Relaxed surfaces of Cu7Ag (Pmmm)

Miller indices refer to the conventional cell with roughly a = 2.7 Å, b = 3.5 Å, c = 10.7 Å. A slab's termination, or an adsorbate's site, needn't be the most stable one. Unless it was free, the lattice is the bulk crystal's, which may come from another functional.

A (014) slab (5 Ag and 35 Cu atoms), relaxed in r2SCAN:
40
Lattice="2.6336 0 0 0 17.5339 0 0 0 23.2202" pbc="T T F"
Cu 1.317 16.593 7.246
Cu 0 1.203 7.327
Ag 0 14.249 7.3
Cu 1.317 3.369 7.377
Cu 0 5.518 7.456
Cu 1.317 7.656 7.516
Cu 0 9.783 7.547
Cu 1.317 11.899 7.544
Cu 1.317 1.84 9.336
Cu 0 3.974 9.418
Cu 1.317 6.134 9.494
Ag 0 17.048 9.504
Cu 0 8.278 9.558
Cu 1.317 10.426 9.573
Cu 0 12.579 9.553
Cu 1.317 14.714 9.596
Cu 1.317 4.602 11.448
Ag 0 2.278 11.61
Cu 0 6.745 11.568
Cu 1.317 8.899 11.61
Cu 0 11.045 11.61
Cu 1.317 13.192 11.61
Cu 0 15.346 11.652
Cu 1.317 17.489 11.773
Cu 1.317 7.377 13.624
Cu 1.317 11.665 13.647
Ag 0 5.043 13.716
Cu 0 9.512 13.667
Cu 0 13.813 13.662
Cu 1.317 15.957 13.726
Cu 0 0.583 13.802
Cu 1.317 2.717 13.885
Cu 1.317 10.192 15.676
Cu 0 12.308 15.673
Cu 1.317 14.435 15.704
Cu 1.317 1.188 15.843
Cu 0 16.573 15.764
Cu 0 3.354 15.893
Ag 0 7.842 15.92
Cu 1.317 5.497 15.974

A (111) slab (10 Ag and 70 Cu atoms), relaxed in r2SCAN:
80
Lattice="4.3635 0 0 -1.1845 21.7419 0 0 0 24.7015" pbc="T T F"
Ag 0.144 5.407 7.139
Cu 2.168 6.938 7.569
Cu -0.852 17.792 7.647
Cu -0.062 8.078 7.835
Cu 1.341 18.924 7.901
Cu 2.091 9.32 8.117
Cu -0.828 20.156 8.122
Cu -0.104 10.524 8.375
Cu 1.366 21.358 8.355
Cu 0.382 0.838 8.58
Cu 2.077 11.756 8.618
Cu 2.573 2.063 8.786
Cu -0.099 12.98 8.834
Cu 0.396 3.285 8.914
Ag 2.598 4.753 8.954
Cu 2.098 14.201 9.014
Ag -0.04 15.685 8.967
Cu 0.493 6.329 9.521
Cu 2.074 17.133 9.505
Cu 2.708 7.578 9.839
Cu -0.098 18.382 9.853
Cu 0.543 8.834 10.105
Cu 2.088 19.661 10.122
Cu 2.739 10.098 10.369
Cu -0.088 20.929 10.362
Cu 3.284 0.447 10.586
Cu 0.574 11.352 10.623
Cu 1.105 1.716 10.806
Cu 2.771 12.615 10.862
Cu 3.298 2.96 10.999
Cu 0.603 13.862 11.043
Ag 1.146 4.422 11.257
Ag 2.825 15.326 11.292
Cu 3.315 5.875 11.544
Cu 0.611 16.764 11.599
Cu 1.145 7.108 11.822
Cu 2.771 17.992 11.865
Cu 3.346 8.386 12.091
Cu 0.583 19.253 12.106
Cu 1.184 9.654 12.351
Cu 2.774 20.525 12.351
Cu 1.786 0.055 12.596
Cu 3.386 10.922 12.61
Cu 3.962 1.317 12.836
Cu 1.224 12.2 12.88
Cu 1.758 2.545 13.102
Cu 3.417 13.433 13.158
Ag 3.908 3.982 13.41
Ag 1.223 14.886 13.444
Cu 1.766 5.446 13.659
Cu 3.434 16.348 13.702
Cu 3.961 6.694 13.84
Cu 1.264 17.592 13.895
Cu 1.795 7.956 14.078
Cu -0.915 18.861 14.116
Cu -0.37 9.21 14.333
Cu 1.272 20.121 14.339
Cu 1.826 10.474 14.596
Cu -0.903 21.389 14.579
Cu 2.467 0.926 14.849
Cu -0.339 11.73 14.863
Cu 0.295 2.175 15.196
Cu 1.876 12.979 15.18
Ag 2.409 3.623 15.735
Cu 0.271 5.107 15.687
Ag -0.229 14.556 15.748
Cu 1.972 16.024 15.787
Cu 2.468 6.329 15.867
Cu -0.204 17.245 15.916
Cu 0.292 7.553 16.084
Cu 1.987 18.471 16.121
Cu 2.473 8.785 16.327
Cu -0.182 19.693 16.347
Cu 0.278 9.988 16.584
Cu 2.012 20.894 16.579
Cu 1.028 0.385 16.8
Cu 2.43 11.23 16.866
Cu 3.221 1.516 17.055
Cu 0.201 12.37 17.133
Ag 2.225 13.901 17.563

A (013) slab (10 Ag and 70 Cu atoms), relaxed in r2SCAN:
80
Lattice="2.6336 0 0 0 29.8468 0 0 0 26.8332" pbc="T T F"
Cu 0 0.049 7.395
Cu 1.317 2.112 7.703
Cu 1.317 17.044 7.707
Cu 0 4.188 8.047
Cu 0 19.111 7.974
Cu 1.317 6.269 8.341
Cu 1.317 21.188 8.274
Ag 0 23.538 8.328
Ag 0 8.61 8.399
Cu 1.317 25.858 8.542
Cu 1.317 10.923 8.648
Cu 0 27.954 8.939
Cu 0 13.018 9.012
Cu 1.317 15.143 9.291
Cu 1.317 0.239 9.426
Cu 0 17.268 9.737
Cu 0 2.385 9.81
Cu 1.317 4.514 10.14
Cu 1.317 19.425 10.072
Cu 0 6.647 10.425
Cu 0 21.558 10.353
Cu 1.317 8.753 10.74
Cu 1.317 23.657 10.67
Ag 0 25.985 10.844
Ag 0 11.08 10.953
Cu 1.317 13.413 11.087
Cu 1.317 28.296 11.098
Cu 0 0.579 11.545
Cu 0 15.504 11.466
Cu 1.317 17.647 11.841
Cu 1.317 2.721 11.924
Cu 0 4.849 12.246
Cu 0 19.774 12.178
Cu 1.317 6.978 12.54
Cu 1.317 21.898 12.472
Cu 0 24.032 12.778
Cu 0 9.109 12.856
Cu 1.317 26.15 13.164
Cu 1.317 11.223 13.261
Ag 0 13.545 13.417
Ag 0 28.468 13.417
Cu 1.317 15.867 13.572
Cu 1.317 0.94 13.669
Cu 0 17.981 13.977
Cu 0 3.058 14.055
Cu 1.317 20.112 14.293
Cu 1.317 5.192 14.361
Cu 0 22.241 14.587
Cu 0 7.316 14.655
Cu 1.317 24.369 14.91
Cu 1.317 9.443 14.992
Cu 0 26.511 15.288
Cu 0 11.586 15.367
Cu 1.317 13.677 15.747
Cu 1.317 28.641 15.735
Ag 0 16.01 15.88
Ag 0 1.105 15.989
Cu 1.317 18.337 16.093
Cu 1.317 3.433 16.164
Cu 0 20.443 16.408
Cu 0 5.532 16.48
Cu 1.317 22.576 16.694
Cu 1.317 7.665 16.761
Cu 0 24.705 17.023
Cu 0 9.822 17.097
Cu 1.317 26.851 17.407
Cu 1.317 11.947 17.542
Cu 0 14.072 17.821
Cu 0 28.982 17.894
Cu 1.317 16.167 18.186
Cu 1.317 1.232 18.291
Ag 0 18.48 18.434
Ag 0 3.551 18.505
Cu 1.317 20.821 18.492
Cu 1.317 5.902 18.559
Cu 0 22.902 18.787
Cu 0 7.979 18.859
Cu 1.317 10.046 19.126
Cu 1.317 24.978 19.13
Cu 0 27.041 19.438
